Relaxed structures: P6/mmm TaB2(0001) on P63/mmc GaSe(0001)

13 cells of TaB2(0001) on 9 of GaSe(0001), with [2-750] along [11-20]; the film is strained by +1.4% and +1.4% in the plane and −0.9% along its normal. The learned potential PET-MAD placed the film on the substrate, for up to three pairs of terminations. DFT then relaxed up to 6 Å on each side of the interface, with the rest of the substrate held and the rest of the film rigid, and the same atoms of each slab alone.

The interface (104 B, 54 Ga, 54 Se and 52 Ta atoms), relaxed in r2SCAN+rVV10:
264
Lattice="11.2725 0 0 -5.6362 9.7623 0 0 0 48" pbc="T T F"
Se -0.001 2.173 6.525
Se 3.757 2.173 6.525
Se 7.514 2.173 6.525
Se -1.88 5.427 6.525
Se 1.878 5.427 6.525
Se 5.635 5.427 6.525
Se -3.759 8.681 6.525
Se -0.001 8.681 6.525
Se 3.756 8.681 6.525
Ga 1.877 1.087 7.688
Ga 5.634 1.087 7.688
Ga 9.392 1.087 7.688
Ga -0.002 4.341 7.688
Ga 3.755 4.341 7.688
Ga 7.513 4.341 7.688
Ga -1.881 7.596 7.688
Ga 1.877 7.596 7.688
Ga 5.634 7.596 7.688
Ga 1.88 1.085 10.129
Ga 5.637 1.085 10.129
Ga 9.395 1.085 10.129
Ga 0.001 4.339 10.129
Ga 3.759 4.339 10.129
Ga 7.516 4.339 10.129
Ga -1.878 7.593 10.129
Ga 1.88 7.593 10.129
Ga 5.637 7.593 10.129
Se 0 2.169 11.29
Se 3.758 2.169 11.29
Se 7.515 2.169 11.29
Se -1.879 5.423 11.29
Se 1.879 5.423 11.29
Se 5.636 5.423 11.29
Se -3.757 8.678 11.29
Se 0 8.678 11.29
Se 3.758 8.678 11.29
Se 1.879 1.085 14.55
Se 5.636 1.085 14.55
Se 9.394 1.085 14.55
Se 0 4.339 14.55
Se 3.758 4.339 14.55
Se 7.515 4.339 14.55
Se -1.879 7.593 14.55
Se 1.879 7.593 14.55
Se 5.636 7.593 14.55
Ga 0 2.169 15.709
Ga 3.758 2.169 15.709
Ga 7.515 2.169 15.709
Ga -1.879 5.423 15.709
Ga 1.879 5.423 15.709
Ga 5.636 5.423 15.709
Ga -3.757 8.678 15.709
Ga 0 8.678 15.709
Ga 3.758 8.678 15.709
Ga 0 2.169 18.142
Ga 3.758 2.169 18.142
Ga 7.515 2.169 18.142
Ga -1.879 5.423 18.142
Ga 1.879 5.423 18.142
Ga 5.636 5.423 18.142
Ga -3.757 8.678 18.142
Ga 0 8.678 18.142
Ga 3.758 8.678 18.142
Se 1.879 1.085 19.302
Se 5.636 1.085 19.302
Se 9.394 1.085 19.302
Se 0 4.339 19.302
Se 3.758 4.339 19.302
Se 7.515 4.339 19.302
Se -1.879 7.593 19.302
Se 1.879 7.593 19.302
Se 5.636 7.593 19.302
Se 0 2.169 22.561
Se 3.758 2.169 22.561
Se 7.515 2.169 22.561
Se -1.879 5.423 22.561
Se 1.879 5.423 22.561
Se 5.636 5.423 22.561
Se -3.757 8.678 22.561
Se 0 8.678 22.561
Se 3.758 8.678 22.561
Ga 5.606 1.133 23.728
Ga 0.029 4.341 23.737
Ga 3.769 4.365 23.715
Ga 7.475 4.355 23.738
Ga -1.887 7.587 23.744
Ga 1.9 7.608 23.72
Ga 1.861 1.05 23.795
Ga 9.422 1.06 23.768
Ga 5.593 7.557 23.794
Ga 3.234 1.798 25.752
Ga 8.383 3.886 25.936
Ga -0.831 5.243 25.899
Ga 1.563 6.352 25.858
Ga -0.627 7.874 25.884
Ga 6.233 0.295 26.04
Ga 8.492 1.427 25.986
Ga 3.01 4.328 26.045
Ga 5.002 6.933 26.359
Se 4.761 4.786 27.605
Se 3.287 8.085 28.25
Se 5.377 1.299 28.315
Se 9.975 1.407 28.267
Se 1.941 2.158 28.296
Se 6.9 7.347 28.301
Se 7.736 3.895 28.359
Se -0.226 4.661 28.351
Se -1.213 7.969 28.384
Ta -1.687 3.274 30.065
Ta 8.743 0.211 30.173
Ta 0.493 1.022 30.19
Ta 3.552 1.772 30.194
Ta 6.552 2.532 30.226
Ta 1.398 4.008 30.197
Ta 4.353 4.789 30.187
Ta 7.388 5.558 30.23
Ta -0.765 6.281 30.246
Ta 5.235 7.755 30.215
Ta -2.999 8.49 30.205
Ta 0.031 9.268 30.203
Ta 2.244 6.984 30.274
B 3.98 0.016 31.714
B 2.237 0.504 31.7
B 7.011 0.776 31.709
B 10.023 1.514 31.702
B 8.29 2.016 31.698
B 1.788 2.257 31.741
B 0.075 2.752 31.681
B 4.841 3.027 31.713
B 3.125 3.496 31.725
B 7.888 3.773 31.735
B 6.127 4.28 31.713
B -0.373 4.488 31.729
B -2.111 5.03 31.703
B 5.674 6.027 31.711
B 3.942 6.51 31.739
B -2.546 6.782 31.715
B 1.77 8.75 31.726
B -4.739 9.036 31.708
B 4.796 9.517 31.706
B 5.278 1.248 31.768
B 2.66 5.247 31.753
B 0.916 5.748 31.759
B 6.988 7.296 31.769
B 0.497 7.501 31.75
B -1.251 8.037 31.77
B 3.489 8.27 31.753
Ta 0.486 1.008 33.35
Ta 8.714 0.272 33.371
Ta 3.533 1.755 33.38
Ta 6.574 2.534 33.383
Ta -1.664 3.251 33.352
Ta 1.363 3.992 33.376
Ta 4.405 4.765 33.371
Ta 7.428 5.527 33.361
Ta -0.825 6.267 33.379
Ta 2.217 7.005 33.398
Ta 5.249 7.778 33.362
Ta -2.981 8.535 33.376
Ta 0.066 9.268 33.389
B 3.959 0.01 35.004
B 2.225 0.511 35.004
B 6.994 0.761 35.004
B 5.26 1.262 35.004
B 10.029 1.512 35.004
B 8.294 2.013 35.004
B 1.791 2.263 35.004
B 0.057 2.764 35.004
B 4.826 3.014 35.004
B 3.092 3.515 35.004
B 7.861 3.765 35.004
B 6.127 4.266 35.004
B -0.377 4.516 35.004
B -2.111 5.017 35.004
B 2.658 5.267 35.004
B 0.924 5.768 35.004
B 5.693 6.018 35.004
B 3.959 6.519 35.004
B -2.544 6.769 35.004
B 6.994 7.269 35.004
B 0.49 7.52 35.004
B -1.244 8.02 35.004
B 3.525 8.271 35.004
B 1.791 8.771 35.004
B -4.712 9.022 35.004
B 4.826 9.522 35.004
Ta 8.728 0.261 36.645
Ta 0.491 1.012 36.645
Ta 3.525 1.762 36.645
Ta 6.56 2.513 36.645
Ta -1.677 3.264 36.645
Ta 1.358 4.015 36.645
Ta 4.392 4.766 36.645
Ta 7.427 5.517 36.645
Ta -0.81 6.268 36.645
Ta 2.225 7.019 36.645
Ta 5.26 7.77 36.645
Ta -2.978 8.521 36.645
Ta 0.057 9.272 36.645
B 3.958 0.01 38.269
B 2.224 0.51 38.268
B 6.993 0.761 38.269
B 5.259 1.261 38.268
B 10.028 1.512 38.269
B 8.294 2.012 38.268
B 1.79 2.263 38.269
B 0.057 2.763 38.268
B 4.825 3.014 38.269
B 3.092 3.514 38.268
B 7.86 3.765 38.269
B 6.127 4.265 38.268
B -0.377 4.516 38.269
B -2.111 5.016 38.268
B 2.657 5.266 38.269
B 0.924 5.767 38.268
B 5.692 6.018 38.269
B 3.959 6.518 38.268
B -2.545 6.768 38.269
B 6.994 7.269 38.268
B 0.49 7.519 38.269
B -1.244 8.02 38.268
B 3.524 8.27 38.269
B 1.791 8.771 38.268
B -4.713 9.021 38.269
B 4.826 9.522 38.268
Ta 8.728 0.258 39.886
Ta 0.491 1.009 39.886
Ta 3.526 1.76 39.886
Ta 6.56 2.51 39.886
Ta -1.677 3.261 39.886
Ta 1.358 4.012 39.886
Ta 4.393 4.763 39.886
Ta 7.428 5.514 39.886
Ta -0.81 6.265 39.886
Ta 2.225 7.016 39.886
Ta 5.26 7.767 39.886
Ta -2.978 8.518 39.886
Ta 0.057 9.269 39.886
B 3.96 0.007 41.495
B 2.227 0.51 41.495
B 6.995 0.758 41.495
B 5.262 1.261 41.495
B 10.03 1.509 41.495
B 8.297 2.012 41.495
B 1.792 2.26 41.495
B 0.059 2.763 41.495
B 4.827 3.011 41.495
B 3.094 3.514 41.495
B 7.862 3.762 41.495
B 6.129 4.265 41.495
B -0.376 4.513 41.495
B -2.109 5.016 41.495
B 2.659 5.264 41.495
B 0.926 5.766 41.495
B 5.694 6.015 41.495
B 3.961 6.517 41.495
B -2.543 6.766 41.495
B 6.996 7.268 41.495
B 0.492 7.517 41.495
B -1.242 8.019 41.495
B 3.526 8.268 41.495
B 1.793 8.77 41.495
B -4.711 9.019 41.495
B 4.828 9.521 41.495

The strained slab of P6/mmm TaB2(0001) alone (104 B and 52 Ta atoms), relaxed in r2SCAN+rVV10:
156
Lattice="11.2725 0 0 -5.6362 9.7623 0 0 0 25.6" pbc="T T F"
Ta 8.723 0.262 7.203
Ta 0.486 1.013 7.203
Ta 3.521 1.764 7.203
Ta 6.555 2.515 7.203
Ta -1.682 3.266 7.203
Ta 1.353 4.017 7.203
Ta 4.388 4.768 7.203
Ta 7.423 5.519 7.203
Ta -0.815 6.27 7.203
Ta 2.22 7.02 7.203
Ta 5.255 7.771 7.203
Ta -2.983 8.522 7.203
Ta 0.052 9.273 7.203
B 3.955 0.013 8.681
B 2.219 0.51 8.681
B 6.99 0.764 8.681
B 5.253 1.261 8.681
B 10.025 1.515 8.681
B 8.288 2.012 8.681
B 1.788 2.266 8.681
B 0.051 2.763 8.681
B 4.822 3.017 8.681
B 3.086 3.514 8.681
B 7.857 3.768 8.681
B 6.121 4.265 8.681
B -0.38 4.519 8.681
B -2.117 5.016 8.681
B 2.655 5.27 8.681
B 0.918 5.767 8.681
B 5.69 6.021 8.681
B 3.953 6.518 8.681
B -2.548 6.772 8.681
B 6.988 7.269 8.681
B 0.487 7.523 8.681
B -1.25 8.02 8.681
B 3.522 8.274 8.681
B 1.785 8.771 8.681
B -4.716 9.025 8.681
B 4.82 9.522 8.681
Ta 8.723 0.262 10.347
Ta 0.486 1.013 10.347
Ta 3.521 1.764 10.347
Ta 6.556 2.515 10.347
Ta -1.682 3.266 10.347
Ta 1.353 4.017 10.347
Ta 4.388 4.768 10.347
Ta 7.423 5.519 10.347
Ta -0.815 6.269 10.347
Ta 2.22 7.02 10.347
Ta 5.255 7.771 10.347
Ta -2.983 8.522 10.347
Ta 0.052 9.273 10.347
B 3.954 0.012 11.977
B 2.22 0.512 11.977
B 6.989 0.763 11.977
B 5.255 1.263 11.977
B 10.024 1.514 11.977
B 8.29 2.014 11.977
B 1.786 2.264 11.977
B 0.052 2.765 11.977
B 4.821 3.015 11.977
B 3.087 3.516 11.977
B 7.856 3.766 11.977
B 6.122 4.267 11.977
B -0.381 4.517 11.977
B -2.116 5.018 11.977
B 2.654 5.268 11.977
B 0.919 5.769 11.977
B 5.688 6.019 11.977
B 3.954 6.52 11.977
B -2.549 6.77 11.977
B 6.989 7.271 11.977
B 0.486 7.521 11.977
B -1.248 8.022 11.977
B 3.521 8.272 11.977
B 1.786 8.773 11.977
B -4.717 9.023 11.977
B 4.821 9.524 11.977
Ta 8.723 0.262 13.619
Ta 0.486 1.013 13.619
Ta 3.521 1.764 13.619
Ta 6.556 2.515 13.619
Ta -1.682 3.266 13.619
Ta 1.353 4.017 13.619
Ta 4.388 4.768 13.619
Ta 7.423 5.518 13.619
Ta -0.815 6.269 13.619
Ta 2.22 7.02 13.619
Ta 5.255 7.771 13.619
Ta -2.983 8.522 13.619
Ta 0.052 9.273 13.619
B 3.953 0.011 15.242
B 2.22 0.512 15.242
B 6.988 0.762 15.242
B 5.255 1.263 15.242
B 10.023 1.513 15.242
B 8.289 2.014 15.242
B 1.786 2.264 15.242
B 0.052 2.764 15.242
B 4.82 3.015 15.242
B 3.087 3.515 15.242
B 7.855 3.766 15.242
B 6.122 4.266 15.242
B -0.382 4.517 15.242
B -2.116 5.017 15.242
B 2.653 5.268 15.242
B 0.919 5.768 15.242
B 5.688 6.019 15.242
B 3.954 6.519 15.242
B -2.55 6.77 15.242
B 6.989 7.27 15.242
B 0.485 7.521 15.242
B -1.249 8.021 15.242
B 3.52 8.272 15.242
B 1.786 8.772 15.242
B -4.718 9.023 15.242
B 4.821 9.523 15.242
Ta 8.723 0.259 16.86
Ta 0.486 1.01 16.86
Ta 3.521 1.761 16.86
Ta 6.556 2.512 16.86
Ta -1.682 3.263 16.86
Ta 1.353 4.014 16.86
Ta 4.388 4.765 16.86
Ta 7.423 5.516 16.86
Ta -0.815 6.266 16.86
Ta 2.22 7.018 16.86
Ta 5.255 7.768 16.86
Ta -2.983 8.519 16.86
Ta 0.052 9.27 16.86
B 3.955 0.009 18.468
B 2.222 0.511 18.469
B 6.99 0.76 18.468
B 5.257 1.262 18.469
B 10.025 1.511 18.468
B 8.292 2.013 18.469
B 1.787 2.261 18.468
B 0.054 2.764 18.469
B 4.822 3.012 18.468
B 3.089 3.515 18.469
B 7.857 3.763 18.468
B 6.124 4.266 18.469
B -0.38 4.514 18.468
B -2.113 5.017 18.469
B 2.655 5.265 18.468
B 0.921 5.768 18.469
B 5.689 6.016 18.468
B 3.956 6.519 18.469
B -2.548 6.767 18.468
B 6.991 7.27 18.469
B 0.487 7.518 18.468
B -1.246 8.021 18.469
B 3.522 8.269 18.468
B 1.789 8.772 18.469
B -4.716 9.02 18.468
B 4.824 9.523 18.469

The interface (104 B, 54 Ga, 54 Se and 52 Ta atoms), relaxed in r2SCAN+rVV10:
264
Lattice="11.2725 0 0 -5.6362 9.7623 0 0 0 50.4" pbc="T T F"
Se -0.001 2.173 7.393
Se 3.757 2.173 7.393
Se 7.514 2.173 7.393
Se -1.88 5.427 7.393
Se 1.878 5.427 7.393
Se 5.635 5.427 7.393
Se -3.759 8.681 7.393
Se -0.001 8.681 7.393
Se 3.756 8.681 7.393
Ga 1.877 1.087 8.556
Ga 5.634 1.087 8.556
Ga 9.392 1.087 8.556
Ga -0.002 4.341 8.556
Ga 3.755 4.341 8.556
Ga 7.513 4.341 8.556
Ga -1.881 7.596 8.556
Ga 1.877 7.596 8.556
Ga 5.634 7.596 8.556
Ga 1.88 1.085 10.996
Ga 5.637 1.085 10.996
Ga 9.395 1.085 10.996
Ga 0.001 4.339 10.996
Ga 3.759 4.339 10.996
Ga 7.516 4.339 10.996
Ga -1.878 7.593 10.996
Ga 1.88 7.593 10.996
Ga 5.637 7.593 10.996
Se 0 2.169 12.158
Se 3.758 2.169 12.158
Se 7.515 2.169 12.158
Se -1.879 5.423 12.158
Se 1.879 5.423 12.158
Se 5.636 5.423 12.158
Se -3.757 8.678 12.158
Se 0 8.678 12.158
Se 3.758 8.678 12.158
Se 1.879 1.085 15.417
Se 5.636 1.085 15.417
Se 9.394 1.085 15.417
Se 0 4.339 15.417
Se 3.758 4.339 15.417
Se 7.515 4.339 15.417
Se -1.879 7.593 15.417
Se 1.879 7.593 15.417
Se 5.636 7.593 15.417
Ga 0 2.169 16.577
Ga 3.758 2.169 16.577
Ga 7.515 2.169 16.577
Ga -1.879 5.423 16.577
Ga 1.879 5.423 16.577
Ga 5.636 5.423 16.577
Ga -3.757 8.678 16.577
Ga 0 8.678 16.577
Ga 3.758 8.678 16.577
Ga 0 2.169 19.01
Ga 3.758 2.169 19.01
Ga 7.515 2.169 19.01
Ga -1.879 5.423 19.01
Ga 1.879 5.423 19.01
Ga 5.636 5.423 19.01
Ga -3.757 8.678 19.01
Ga 0 8.678 19.01
Ga 3.758 8.678 19.01
Se 1.879 1.085 20.17
Se 5.636 1.085 20.17
Se 9.394 1.085 20.17
Se 0 4.339 20.17
Se 3.758 4.339 20.17
Se 7.515 4.339 20.17
Se -1.879 7.593 20.17
Se 1.879 7.593 20.17
Se 5.636 7.593 20.17
Se 0 2.169 23.429
Se 3.758 2.169 23.429
Se 7.515 2.169 23.429
Se -1.879 5.423 23.429
Se 1.879 5.423 23.429
Se 5.636 5.423 23.429
Se -3.757 8.678 23.429
Se 0 8.678 23.429
Se 3.758 8.678 23.429
Ga 1.878 1.084 24.594
Ga 5.635 1.085 24.595
Ga 9.393 1.086 24.591
Ga 0 4.338 24.592
Ga 3.757 4.338 24.592
Ga 7.516 4.339 24.591
Ga -1.878 7.593 24.594
Ga 1.878 7.593 24.592
Ga 5.637 7.594 24.592
Ga 1.881 1.076 27.034
Ga 5.63 1.087 27.036
Ga 9.391 1.085 27.03
Ga 0.002 4.335 27.032
Ga 3.756 4.333 27.032
Ga 7.517 4.34 27.03
Ga -1.872 7.597 27.035
Ga 1.876 7.596 27.032
Ga 5.642 7.593 27.032
Se 0 2.163 28.183
Se 3.751 2.166 28.193
Se 7.512 2.172 28.183
Se -1.874 5.424 28.182
Se 1.879 5.423 28.182
Se 5.637 5.421 28.181
Se -3.751 8.672 28.193
Se 0.002 8.683 28.193
Se 3.76 8.678 28.182
B 2.059 0.495 31.605
B 6.822 0.74 31.611
B 5.096 1.242 31.604
B 9.856 1.492 31.615
B 8.131 1.993 31.614
B 1.622 2.245 31.611
B -0.109 2.748 31.613
B 4.658 2.996 31.61
B 2.927 3.498 31.613
B 7.69 3.747 31.615
B 5.962 4.245 31.616
B -0.547 4.496 31.614
B -2.278 4.997 31.614
B 2.489 5.247 31.616
B 0.756 5.749 31.615
B 5.522 6.001 31.617
B 3.793 6.5 31.618
B -2.717 6.751 31.612
B 6.827 7.25 31.614
B 0.319 7.497 31.61
B -1.411 8.001 31.605
B 3.352 8.249 31.616
B 1.627 8.752 31.614
B -4.886 9.004 31.611
B 4.662 9.506 31.615
B -1.849 9.754 31.602
Ta 8.56 0.24 33.255
Ta 0.322 0.995 33.253
Ta 3.359 1.745 33.25
Ta 6.394 2.494 33.254
Ta -1.846 3.246 33.256
Ta 1.19 3.998 33.255
Ta 4.226 4.748 33.256
Ta 7.258 5.498 33.256
Ta -0.981 6.247 33.254
Ta 2.056 6.998 33.256
Ta 5.09 7.752 33.256
Ta -3.148 8.503 33.251
Ta -0.111 9.251 33.25
B 2.059 0.492 34.846
B 6.823 0.742 34.846
B 5.093 1.241 34.846
B 9.859 1.494 34.847
B 8.128 1.992 34.847
B 1.622 2.245 34.847
B -0.109 2.744 34.848
B 4.657 2.995 34.847
B 2.926 3.495 34.847
B 7.691 3.747 34.847
B 5.961 4.245 34.847
B -0.547 4.498 34.847
B -2.278 4.997 34.848
B 2.488 5.248 34.848
B 0.757 5.748 34.848
B 5.523 6 34.848
B 3.793 6.499 34.848
B -2.715 6.752 34.846
B 6.827 7.251 34.847
B 0.319 7.501 34.847
B -1.411 8.001 34.846
B 3.355 8.253 34.848
B 1.624 8.751 34.847
B -4.882 9.005 34.847
B 4.66 9.503 34.847
B -1.847 9.755 34.846
Ta 8.56 0.242 36.48
Ta 0.322 0.993 36.48
Ta 3.357 1.744 36.48
Ta 6.392 2.495 36.48
Ta -1.846 3.245 36.48
Ta 1.189 3.996 36.48
Ta 4.224 4.747 36.48
Ta 7.259 5.498 36.48
Ta -0.979 6.249 36.48
Ta 2.056 7 36.48
Ta 5.091 7.751 36.48
Ta -3.146 8.502 36.48
Ta -0.111 9.253 36.48
B 2.056 0.492 38.122
B 6.825 0.742 38.122
B 5.091 1.243 38.122
B 9.86 1.493 38.122
B 8.126 1.994 38.122
B 1.623 2.244 38.122
B -0.112 2.745 38.122
B 4.658 2.995 38.122
B 2.923 3.496 38.122
B 7.693 3.746 38.122
B 5.958 4.247 38.122
B -0.545 4.497 38.122
B -2.279 4.998 38.122
B 2.49 5.248 38.122
B 0.756 5.749 38.122
B 5.525 5.999 38.122
B 3.79 6.5 38.122
B -2.713 6.75 38.122
B 6.825 7.251 38.122
B 0.322 7.501 38.122
B -1.412 8.002 38.122
B 3.357 8.252 38.122
B 1.623 8.752 38.122
B -4.881 9.003 38.122
B 4.658 9.503 38.122
B -1.846 9.754 38.122
Ta 8.559 0.24 39.755
Ta 0.321 0.991 39.755
Ta 3.356 1.742 39.755
Ta 6.391 2.493 39.755
Ta -1.847 3.244 39.755
Ta 1.188 3.994 39.755
Ta 4.223 4.745 39.755
Ta 7.258 5.496 39.755
Ta -0.979 6.247 39.755
Ta 2.055 6.998 39.755
Ta 5.09 7.749 39.755
Ta -3.147 8.5 39.755
Ta -0.112 9.251 39.755
B 2.055 0.49 41.43
B 6.823 0.742 41.43
B 5.09 1.241 41.43
B 9.858 1.493 41.43
B 8.125 1.992 41.43
B 1.621 2.244 41.43
B -0.112 2.743 41.43
B 4.656 2.995 41.43
B 2.922 3.494 41.43
B 7.691 3.745 41.43
B 5.957 4.245 41.43
B -0.547 4.496 41.43
B -2.28 4.996 41.43
B 2.488 5.247 41.43
B 0.755 5.747 41.43
B 5.523 5.998 41.43
B 3.79 6.498 41.43
B -2.715 6.749 41.43
B 6.825 7.249 41.43
B 0.32 7.5 41.43
B -1.413 8 41.43
B 3.355 8.251 41.43
B 1.622 8.751 41.43
B -4.883 9.002 41.43
B 4.657 9.501 41.43
B -1.848 9.753 41.43
Ta 8.559 0.239 42.969
Ta 0.321 0.991 42.969
Ta 3.356 1.741 42.969
Ta 6.391 2.492 42.969
Ta -1.846 3.243 42.969
Ta 1.188 3.994 42.969
Ta 4.223 4.745 42.969
Ta 7.258 5.496 42.969
Ta -0.979 6.247 42.969
Ta 2.056 6.998 42.969
Ta 5.091 7.749 42.969
Ta -3.147 8.5 42.969
Ta -0.112 9.251 42.969

The strained slab of P6/mmm TaB2(0001) alone (104 B and 52 Ta atoms), relaxed in r2SCAN+rVV10:
156
Lattice="11.2725 0 0 -5.6362 9.7623 0 0 0 25.6" pbc="T T F"
B 2.059 0.494 7.115
B 6.822 0.744 7.114
B 5.093 1.246 7.115
B 9.857 1.495 7.114
B 8.128 1.996 7.115
B 1.618 2.246 7.114
B -0.11 2.747 7.115
B 4.654 2.997 7.115
B 2.926 3.497 7.115
B 7.689 3.747 7.115
B 5.961 4.25 7.114
B -0.548 4.499 7.115
B -2.278 5 7.114
B 2.486 5.249 7.115
B 0.758 5.751 7.114
B 5.521 6.001 7.115
B 3.792 6.502 7.114
B -2.716 6.751 7.115
B 6.827 7.252 7.114
B 0.318 7.503 7.115
B -1.41 8.003 7.114
B 3.354 8.254 7.114
B 1.625 8.754 7.115
B -4.884 9.004 7.114
B 4.66 9.506 7.115
B -1.849 9.755 7.114
Ta 8.559 0.244 8.758
Ta 0.321 0.995 8.758
Ta 3.356 1.745 8.758
Ta 6.391 2.496 8.758
Ta -1.847 3.247 8.758
Ta 1.189 3.998 8.758
Ta 4.223 4.749 8.758
Ta 7.258 5.5 8.758
Ta -0.979 6.251 8.758
Ta 2.056 7.002 8.758
Ta 5.09 7.753 8.758
Ta -3.147 8.504 8.758
Ta -0.112 9.255 8.758
B 2.057 0.493 10.347
B 6.823 0.745 10.347
B 5.092 1.244 10.347
B 9.858 1.496 10.347
B 8.127 1.995 10.347
B 1.62 2.247 10.347
B -0.11 2.746 10.347
B 4.655 2.998 10.347
B 2.924 3.497 10.347
B 7.69 3.749 10.347
B 5.959 4.248 10.347
B -0.548 4.5 10.347
B -2.278 4.998 10.347
B 2.487 5.251 10.347
B 0.757 5.749 10.347
B 5.522 6.002 10.347
B 3.792 6.5 10.347
B -2.715 6.753 10.347
B 6.826 7.251 10.347
B 0.319 7.504 10.347
B -1.411 8.002 10.347
B 3.354 8.255 10.347
B 1.624 8.753 10.347
B -4.883 9.006 10.347
B 4.659 9.504 10.347
B -1.848 9.757 10.347
Ta 8.559 0.244 11.981
Ta 0.321 0.995 11.981
Ta 3.356 1.746 11.981
Ta 6.391 2.496 11.981
Ta -1.847 3.247 11.981
Ta 1.188 3.998 11.981
Ta 4.223 4.749 11.981
Ta 7.258 5.5 11.981
Ta -0.979 6.251 11.981
Ta 2.055 7.002 11.981
Ta 5.09 7.753 11.981
Ta -3.147 8.504 11.981
Ta -0.112 9.255 11.981
B 2.055 0.494 13.622
B 6.825 0.744 13.622
B 5.09 1.245 13.622
B 9.86 1.495 13.622
B 8.125 1.996 13.622
B 1.622 2.246 13.622
B -0.112 2.747 13.622
B 4.657 2.997 13.622
B 2.923 3.498 13.622
B 7.692 3.748 13.622
B 5.958 4.249 13.622
B -0.546 4.499 13.622
B -2.28 5 13.622
B 2.489 5.25 13.622
B 0.755 5.751 13.622
B 5.524 6.001 13.622
B 3.79 6.502 13.622
B -2.714 6.752 13.622
B 6.825 7.253 13.622
B 0.321 7.503 13.622
B -1.413 8.003 13.622
B 3.356 8.254 13.622
B 1.622 8.754 13.622
B -4.881 9.005 13.622
B 4.657 9.505 13.622
B -1.847 9.756 13.622
Ta 8.558 0.242 15.255
Ta 0.32 0.992 15.255
Ta 3.355 1.743 15.255
Ta 6.39 2.494 15.255
Ta -1.847 3.245 15.255
Ta 1.188 3.996 15.255
Ta 4.223 4.747 15.255
Ta 7.257 5.498 15.255
Ta -0.98 6.249 15.255
Ta 2.055 7 15.255
Ta 5.09 7.751 15.255
Ta -3.148 8.502 15.255
Ta -0.113 9.253 15.255
B 2.055 0.492 16.93
B 6.823 0.744 16.93
B 5.09 1.243 16.93
B 9.857 1.495 16.93
B 8.124 1.994 16.93
B 1.62 2.245 16.93
B -0.113 2.745 16.93
B 4.655 2.997 16.93
B 2.922 3.496 16.93
B 7.69 3.747 16.93
B 5.957 4.247 16.93
B -0.548 4.498 16.93
B -2.281 4.998 16.93
B 2.487 5.249 16.93
B 0.754 5.749 16.93
B 5.522 6 16.93
B 3.789 6.5 16.93
B -2.716 6.751 16.93
B 6.824 7.25 16.93
B 0.319 7.502 16.93
B -1.414 8.002 16.93
B 3.354 8.253 16.93
B 1.621 8.752 16.93
B -4.883 9.004 16.93
B 4.656 9.503 16.93
B -1.849 9.755 16.93
Ta 8.558 0.241 18.469
Ta 0.321 0.992 18.469
Ta 3.356 1.743 18.469
Ta 6.39 2.494 18.469
Ta -1.847 3.245 18.469
Ta 1.188 3.996 18.469
Ta 4.223 4.747 18.469
Ta 7.258 5.498 18.469
Ta -0.98 6.249 18.469
Ta 2.055 7 18.469
Ta 5.09 7.751 18.469
Ta -3.148 8.502 18.469
Ta -0.113 9.253 18.469
